Relaxed structures: Fm-3m BaS(100) on R-3m BaTiF6(10-10)

5 cells of BaS(100) on 2 of BaTiF6(10-10), with [031] along [1-213]; the film is strained by +2.9% and +0.5% in the plane and −0.4% along its normal. The learned potential PET-MAD placed the film on the substrate, for up to three pairs of terminations. DFT then relaxed up to 6 Å on each side of the interface, with the rest of the substrate held and the rest of the film rigid, and the same atoms of each slab alone.

The interface (48 Ba, 108 F, 30 S and 18 Ti atoms), relaxed in r2SCAN+rVV10:
204
Lattice="7.1765 7.3458 0 -7.1765 7.3458 0 0 0 51.2" pbc="T T F"
F -2.459 7.348 6.584
F 4.718 7.348 6.584
F -0.011 1.252 7.24
F 0.005 6.113 7.241
F -0.011 8.598 7.24
F 0.005 13.459 7.241
Ti -1.173 7.349 7.91
Ti 6.004 7.349 7.91
Ba -4.789 7.35 8.193
Ba 2.388 7.35 8.193
F -2.293 6.009 8.729
F 4.883 6.009 8.729
F -2.301 8.683 8.728
F 4.875 8.683 8.728
F -0.037 3.68 8.751
F -0.037 11.026 8.751
F 2.309 2.408 9.28
F 2.312 4.944 9.283
F 2.309 9.754 9.28
F 2.312 12.29 9.283
F -0.12 7.351 9.507
F 7.057 7.351 9.507
Ti 1.176 3.676 10.104
Ti 1.176 11.022 10.104
Ba -2.376 3.675 10.163
Ba -2.376 11.021 10.163
F -4.733 7.347 10.829
F 2.444 7.347 10.829
F 0.134 2.379 10.944
F 0.132 4.972 10.944
F 0.134 9.725 10.944
F 0.132 12.318 10.944
F 2.383 3.676 11.56
F -2.479 6.062 11.553
F 4.697 6.062 11.553
F -2.48 8.631 11.553
F 4.696 8.631 11.553
F 2.383 11.022 11.56
Ba -0.015 7.348 12.245
Ba 7.161 7.348 12.245
Ti -3.591 7.346 12.326
Ti 3.585 7.346 12.326
F -2.327 3.673 12.935
F -2.327 11.019 12.935
F -4.719 6.052 13.055
F 2.457 6.052 13.055
F -4.719 8.639 13.055
F 2.457 8.639 13.055
F -0.065 2.379 13.682
F -0.065 4.967 13.682
F -0.065 9.725 13.682
F -0.065 12.312 13.682
F -2.457 7.346 13.802
F 4.719 7.346 13.802
Ti -1.196 3.673 14.429
Ba 2.392 3.673 14.429
Ti -1.196 11.019 14.429
Ba 2.392 11.019 14.429
F -7.112 7.346 15.056
F 0.065 7.346 15.056
F -2.327 4.967 15.176
F 4.849 4.967 15.176
F -2.327 9.725 15.176
F 4.849 9.725 15.176
F -4.849 6.052 15.803
F 2.327 6.052 15.803
F -4.849 8.639 15.803
F 2.327 8.639 15.803
F -0.065 3.673 15.923
F -0.065 11.019 15.923
Ti -5.981 7.346 16.55
Ba -2.392 7.346 16.55
Ti 1.196 7.346 16.55
Ba 4.784 7.346 16.55
F 2.457 3.673 17.176
F 2.457 11.019 17.176
F 0.065 1.294 17.297
F 0.065 6.052 17.297
F 0.065 8.639 17.297
F 0.065 13.398 17.297
F -2.457 4.967 17.923
F 4.719 4.967 17.923
F -2.457 9.725 17.923
F 4.719 9.725 17.923
F -4.849 7.346 18.043
F 2.327 7.346 18.043
Ti -3.588 3.673 18.67
Ba 0 3.673 18.67
Ti 3.588 3.673 18.67
Ba 0 11.019 18.67
F -2.327 7.346 19.297
F 4.849 7.346 19.297
F -4.719 4.967 19.417
F 2.457 4.967 19.417
F -4.719 9.725 19.417
F 2.457 9.725 19.417
F -0.065 1.294 20.044
F -0.065 6.052 20.044
F -0.065 8.639 20.044
F -0.065 13.398 20.044
F -2.457 3.673 20.164
F -2.457 11.019 20.164
Ba -4.794 7.348 20.839
Ti -1.198 7.349 20.771
Ba 2.401 7.327 20.803
Ti 5.983 7.349 20.79
F -2.317 6.061 21.53
F 4.833 8.647 21.479
F 0.034 3.614 21.603
F 4.858 6.065 21.57
F -2.307 8.639 21.551
F 0.028 11.031 21.564
F 2.282 4.896 22.14
F 2.28 12.311 22.136
F -4.88 9.67 22.225
F 2.249 9.69 22.235
F -0.051 7.35 22.273
F 7.087 7.368 22.299
Ba -2.384 3.659 22.862
Ba -2.383 11.031 22.914
Ti 1.236 11.046 23.024
Ti 1.251 3.631 23.058
F 2.504 7.162 23.519
F -4.713 7.341 23.663
F 0.137 4.939 23.847
F 0.117 12.328 23.842
F 0.159 2.371 23.925
F 0.077 9.796 23.857
F 4.665 8.667 24.144
F -2.519 5.939 24.261
F 2.515 3.698 24.383
F -2.426 8.602 24.37
F 2.471 11.106 24.362
F 4.792 6.059 24.52
Ba 0.025 7.368 24.88
Ti -3.556 7.263 25.14
Ti 3.554 7.43 25.061
Ba -0.012 14.636 25.164
F 2.28 8.665 25.538
F -4.768 6.128 25.94
F 2.596 6.132 25.96
F -4.541 8.577 26.01
F -2.22 7.084 26.461
F 4.7 7.839 26.468
S -0.506 13.765 28.45
Ba 3.535 4.962 28.541
S 0.704 3.444 28.682
Ba -4.846 7.884 28.713
Ba 5.016 9.339 28.747
Ba 0.809 10.808 28.72
S 2.041 7.849 28.789
S -2.053 9.464 28.762
S -3.523 4.85 28.863
Ba -0.775 6.373 28.858
Ba 0.768 3.454 31.837
S 3.629 4.958 31.775
Ba -0.669 13.743 31.794
Ba -3.562 4.917 31.92
S -0.702 6.398 31.907
S -4.981 7.875 31.851
Ba 2.18 7.859 31.878
S 5.074 9.296 31.859
Ba -2.115 9.386 31.864
S 0.749 10.83 31.856
S 0.755 3.463 35.045
S -3.551 4.933 35.045
Ba 3.626 4.933 35.045
Ba -0.68 6.402 35.045
Ba -4.986 7.871 35.045
S 2.19 7.871 35.045
S -2.116 9.34 35.045
Ba 5.061 9.34 35.045
Ba 0.755 10.809 35.045
S -0.68 13.748 35.045
Ba 0.755 3.463 38.227
Ba -3.551 4.933 38.227
S 3.626 4.933 38.227
S -0.68 6.402 38.227
S -4.986 7.871 38.227
Ba 2.19 7.871 38.227
Ba -2.116 9.34 38.227
S 5.061 9.34 38.227
S 0.755 10.809 38.227
Ba -0.68 13.748 38.227
S 0.757 3.467 41.424
S -3.549 4.936 41.424
Ba 3.63 4.935 41.418
Ba -0.676 6.404 41.418
Ba -4.982 7.874 41.418
S 2.192 7.875 41.424
S -2.114 9.344 41.424
Ba 5.065 9.343 41.418
Ba 0.759 10.812 41.418
S -0.679 13.752 41.424
Ba 0.76 3.461 44.528
Ba -3.546 4.93 44.528
S 3.631 4.931 44.533
S -0.675 6.401 44.533
S -4.981 7.87 44.533
Ba 2.195 7.868 44.528
Ba -2.111 9.337 44.528
S 5.066 9.339 44.533
S 0.76 10.808 44.533
Ba -0.675 13.745 44.528

The strained slab of Fm-3m BaS(100) alone (30 Ba and 30 S atoms), relaxed in r2SCAN+rVV10:
60
Lattice="7.1765 7.3458 0 -7.1765 7.3458 0 0 0 30.24" pbc="T T F"
S 0.759 3.462 7.222
S -3.543 4.933 7.221
Ba 3.633 4.931 7.222
Ba -0.675 6.399 7.22
Ba -4.981 7.865 7.222
S 2.198 7.87 7.22
S -2.107 9.339 7.222
Ba 5.069 9.338 7.222
Ba 0.762 10.806 7.223
S -0.673 13.747 7.221
Ba 0.757 3.465 10.336
Ba -3.549 4.933 10.337
S 3.628 4.937 10.331
S -0.68 6.406 10.331
S -4.985 7.874 10.331
Ba 2.192 7.872 10.337
Ba -2.114 9.339 10.335
S 5.062 9.344 10.332
S 0.756 10.812 10.332
Ba -0.68 13.748 10.338
S 0.756 3.464 13.532
S -3.55 4.933 13.532
Ba 3.626 4.933 13.532
Ba -0.68 6.403 13.532
Ba -4.986 7.872 13.532
S 2.191 7.872 13.532
S -2.115 9.341 13.532
Ba 5.062 9.341 13.532
Ba 0.756 10.81 13.532
S -0.68 13.748 13.532
Ba 0.756 3.464 16.714
Ba -3.55 4.933 16.714
S 3.626 4.933 16.714
S -0.68 6.403 16.714
S -4.986 7.872 16.714
Ba 2.191 7.872 16.714
Ba -2.115 9.341 16.714
S 5.062 9.341 16.714
S 0.756 10.81 16.714
Ba -0.68 13.748 16.714
S 0.757 3.468 19.912
S -3.548 4.937 19.912
Ba 3.631 4.936 19.905
Ba -0.675 6.405 19.905
Ba -4.981 7.875 19.905
S 2.193 7.876 19.912
S -2.113 9.345 19.912
Ba 5.066 9.344 19.905
Ba 0.76 10.813 19.905
S -0.678 13.752 19.912
Ba 0.761 3.462 23.015
Ba -3.545 4.931 23.015
S 3.632 4.932 23.02
S -0.674 6.402 23.02
S -4.98 7.871 23.02
Ba 2.196 7.869 23.015
Ba -2.11 9.338 23.015
S 5.067 9.34 23.02
S 0.761 10.809 23.02
Ba -0.675 13.746 23.015
